Relaxed structures from a DFT study of AlCl4 adsorbed on Al/Rh-terminated RhAl(110)

They can include metastable forms and reference structures, such as a clean host or a free molecule. Learned potentials proposed many of the starting structures, and made any amorphous part.

A slab (Al33Cl4Rh32), relaxed in rev-vdW-DF2 with the first 32 atoms held:
69
Lattice="10.3569 0 0 -3.4523 9.7646 0 0 0 25" pbc="T T F"
Rh 0.863 1.221 6
Al 3.452 1.221 6
Rh 6.042 1.221 6
Al 8.631 1.221 6
Al 0 3.662 6
Rh 2.589 3.662 6
Al 5.178 3.662 6
Rh 7.768 3.662 6
Rh -0.863 6.103 6
Al 1.726 6.103 6
Rh 4.315 6.103 6
Al 6.905 6.103 6
Al -1.726 8.544 6
Rh 0.863 8.544 6
Al 3.452 8.544 6
Rh 6.042 8.544 6
Al 0 0 8.114
Rh 2.589 0 8.114
Al 5.178 0 8.114
Rh 7.768 0 8.114
Rh -0.863 2.441 8.114
Al 1.726 2.441 8.114
Rh 4.315 2.441 8.114
Al 6.905 2.441 8.114
Al -1.726 4.882 8.114
Rh 0.863 4.882 8.114
Al 3.452 4.882 8.114
Rh 6.042 4.882 8.114
Rh -2.589 7.324 8.114
Al 0 7.324 8.114
Rh 2.589 7.324 8.114
Al 5.179 7.324 8.114
Rh 0.846 1.237 10.211
Al 3.449 1.223 10.233
Rh 6.042 1.217 10.175
Rh 7.787 3.647 10.194
Rh 2.568 3.672 10.211
Al 5.18 3.669 10.23
Rh -0.843 6.09 10.194
Rh 4.314 6.107 10.181
Al 6.903 6.104 10.238
Al -1.732 8.54 10.23
Rh 0.867 8.544 10.175
Al 3.454 8.543 10.24
Rh 6.037 8.544 10.181
Al 8.631 1.217 10.26
Al 0.001 3.661 10.293
Al 1.73 6.104 10.26
Rh 4.327 2.448 12.223
Rh 6.05 4.883 12.24
Rh -2.587 7.316 12.24
Rh 2.599 7.341 12.249
Rh -0.866 9.751 12.223
Rh 4.302 9.75 12.249
Rh 9.494 2.419 12.344
Rh 0.884 4.889 12.344
Al 5.179 -0.001 12.418
Al 6.876 2.443 12.379
Al 3.492 4.899 12.393
Al 8.602 4.902 12.386
Al -0.011 7.35 12.379
Al 6.903 9.721 12.393
Al 1.753 2.423 12.486
Al 5.187 7.318 12.462
Cl 9.123 2.367 14.885
Cl 0.805 5.26 14.885
Cl 2.22 2.101 15.075
Al 0.534 3.286 15.8
Cl 0.375 3.397 17.883

A slab (Al33Cl4Rh32), relaxed in rev-vdW-DF2 with the first 32 atoms held:
69
Lattice="10.3569 0 0 -3.4523 9.7646 0 0 0 25" pbc="T T F"
Rh 0.863 1.221 6
Al 3.452 1.221 6
Rh 6.042 1.221 6
Al 8.631 1.221 6
Al 0 3.662 6
Rh 2.589 3.662 6
Al 5.178 3.662 6
Rh 7.768 3.662 6
Rh -0.863 6.103 6
Al 1.726 6.103 6
Rh 4.315 6.103 6
Al 6.905 6.103 6
Al -1.726 8.544 6
Rh 0.863 8.544 6
Al 3.452 8.544 6
Rh 6.042 8.544 6
Al 0 0 8.114
Rh 2.589 0 8.114
Al 5.178 0 8.114
Rh 7.768 0 8.114
Rh -0.863 2.441 8.114
Al 1.726 2.441 8.114
Rh 4.315 2.441 8.114
Al 6.905 2.441 8.114
Al -1.726 4.882 8.114
Rh 0.863 4.882 8.114
Al 3.452 4.882 8.114
Rh 6.042 4.882 8.114
Rh -2.589 7.324 8.114
Al 0 7.324 8.114
Rh 2.589 7.324 8.114
Al 5.179 7.324 8.114
Rh 0.883 1.206 10.192
Rh 6.039 1.216 10.2
Al 8.631 1.227 10.232
Al -0.006 3.659 10.232
Rh 2.593 3.662 10.175
Al 5.184 3.665 10.24
Rh 7.765 3.664 10.18
Rh -0.86 6.107 10.2
Al 1.722 6.104 10.234
Rh 4.315 6.103 10.178
Al 6.903 6.096 10.24
Al 3.45 8.547 10.234
Rh 6.043 8.54 10.175
Rh 0.842 8.559 10.225
Al 3.457 1.218 10.264
Al -1.723 8.54 10.264
Rh 7.783 0.006 12.23
Rh -0.852 2.434 12.235
Rh 4.329 2.464 12.242
Rh 0.863 4.866 12.23
Rh 2.591 7.322 12.22
Rh 7.751 7.303 12.242
Rh 6.037 4.885 12.254
Rh -0.848 9.754 12.335
Al 10.331 -0.001 12.377
Al 1.718 2.466 12.377
Al 6.927 2.465 12.44
Al 3.462 4.889 12.422
Al 8.616 4.853 12.44
Al 5.176 7.312 12.422
Al 5.206 0.015 12.508
Al -0.005 7.293 12.509
Cl 2.149 0.311 14.84
Cl 5.599 0.024 15.115
Cl 0.117 6.92 15.116
Al 0.274 8.961 15.889
Cl 0.094 9.09 17.969

A slab (Al33Cl4Rh32), relaxed in rev-vdW-DF2 with the first 32 atoms held:
69
Lattice="10.3569 0 0 -3.4523 9.7646 0 0 0 25" pbc="T T F"
Rh 0.863 1.221 6
Al 3.452 1.221 6
Rh 6.042 1.221 6
Al 8.631 1.221 6
Al 0 3.662 6
Rh 2.589 3.662 6
Al 5.178 3.662 6
Rh 7.768 3.662 6
Rh -0.863 6.103 6
Al 1.726 6.103 6
Rh 4.315 6.103 6
Al 6.905 6.103 6
Al -1.726 8.544 6
Rh 0.863 8.544 6
Al 3.452 8.544 6
Rh 6.042 8.544 6
Al 0 0 8.114
Rh 2.589 0 8.114
Al 5.178 0 8.114
Rh 7.768 0 8.114
Rh -0.863 2.441 8.114
Al 1.726 2.441 8.114
Rh 4.315 2.441 8.114
Al 6.905 2.441 8.114
Al -1.726 4.882 8.114
Rh 0.863 4.882 8.114
Al 3.452 4.882 8.114
Rh 6.042 4.882 8.114
Rh -2.589 7.324 8.114
Al 0 7.324 8.114
Rh 2.589 7.324 8.114
Al 5.179 7.324 8.114
Rh 0.838 1.236 10.214
Al 3.459 1.23 10.221
Rh 6.053 1.205 10.167
Rh 7.789 3.648 10.197
Rh 2.582 3.682 10.204
Al 5.184 3.653 10.235
Rh -0.855 6.094 10.176
Al 1.729 6.107 10.239
Rh 4.298 6.099 10.208
Al 6.896 6.103 10.223
Rh 0.867 8.544 10.181
Al -1.739 8.551 10.234
Rh 6.029 8.553 10.192
Al 8.64 1.233 10.264
Al 0.003 3.666 10.284
Al 3.437 8.531 10.258
Rh 2.608 0.025 12.215
Rh 4.307 2.426 12.225
Rh 6.055 4.886 12.227
Rh 7.761 7.301 12.218
Rh 7.785 0.036 12.29
Rh 0.823 4.981 12.274
Rh 2.512 7.345 12.271
Rh -0.841 2.426 12.354
Al 6.849 2.434 12.403
Al 1.742 2.457 12.39
Al 8.619 4.886 12.402
Al 5.151 7.343 12.401
Al -0.057 7.385 12.364
Al 5.215 0.024 12.485
Al 3.546 4.82 12.502
Al -3.424 9.716 12.546
Cl 2.326 5.57 14.325
Al 8.346 0.433 14.634
Cl 9.054 2.585 14.875
Cl 7.003 9.296 14.956
Cl 3.682 9.68 16.294

A slab (Al33Cl4Rh32), relaxed in rev-vdW-DF2 with the first 32 atoms held:
69
Lattice="10.3569 0 0 -3.4523 9.7646 0 0 0 25" pbc="T T F"
Rh 0.863 1.221 6
Al 3.452 1.221 6
Rh 6.042 1.221 6
Al 8.631 1.221 6
Al 0 3.662 6
Rh 2.589 3.662 6
Al 5.178 3.662 6
Rh 7.768 3.662 6
Rh -0.863 6.103 6
Al 1.726 6.103 6
Rh 4.315 6.103 6
Al 6.905 6.103 6
Al -1.726 8.544 6
Rh 0.863 8.544 6
Al 3.452 8.544 6
Rh 6.042 8.544 6
Al 0 0 8.114
Rh 2.589 0 8.114
Al 5.178 0 8.114
Rh 7.768 0 8.114
Rh -0.863 2.441 8.114
Al 1.726 2.441 8.114
Rh 4.315 2.441 8.114
Al 6.905 2.441 8.114
Al -1.726 4.882 8.114
Rh 0.863 4.882 8.114
Al 3.452 4.882 8.114
Rh 6.042 4.882 8.114
Rh -2.589 7.324 8.114
Al 0 7.324 8.114
Rh 2.589 7.324 8.114
Al 5.179 7.324 8.114
Rh 0.882 1.206 10.194
Rh 6.021 1.231 10.21
Al 8.633 1.227 10.23
Rh 2.61 3.649 10.194
Al -0.002 3.663 10.238
Rh 7.766 3.666 10.181
Rh -0.867 6.103 10.181
Al 1.72 6.099 10.23
Rh 4.319 6.103 10.175
Al 6.906 6.102 10.24
Al 3.449 8.546 10.233
Rh 6.043 8.54 10.175
Rh 0.846 8.56 10.21
Al 3.454 1.22 10.293
Al 5.182 3.663 10.26
Al -1.726 8.54 10.26
Rh 7.78 0.007 12.222
Rh -0.854 2.441 12.24
Rh 0.866 4.874 12.24
Rh 6.052 4.9 12.249
Rh 2.587 7.31 12.222
Rh 7.755 7.308 12.249
Rh 4.337 2.448 12.344
Rh -0.862 9.742 12.344
Al 10.329 0.001 12.38
Al 1.699 2.461 12.387
Al 6.945 2.457 12.392
Al 3.442 4.909 12.38
Al -0.001 7.28 12.392
Al 5.179 7.323 12.418
Al -1.717 4.876 12.463
Al 1.754 9.745 12.481
Cl 4.265 2.814 14.886
Cl -1.232 9.688 14.886
Cl 2.22 9.415 15.078
Al 3.99 0.84 15.8
Cl 3.834 0.952 17.883
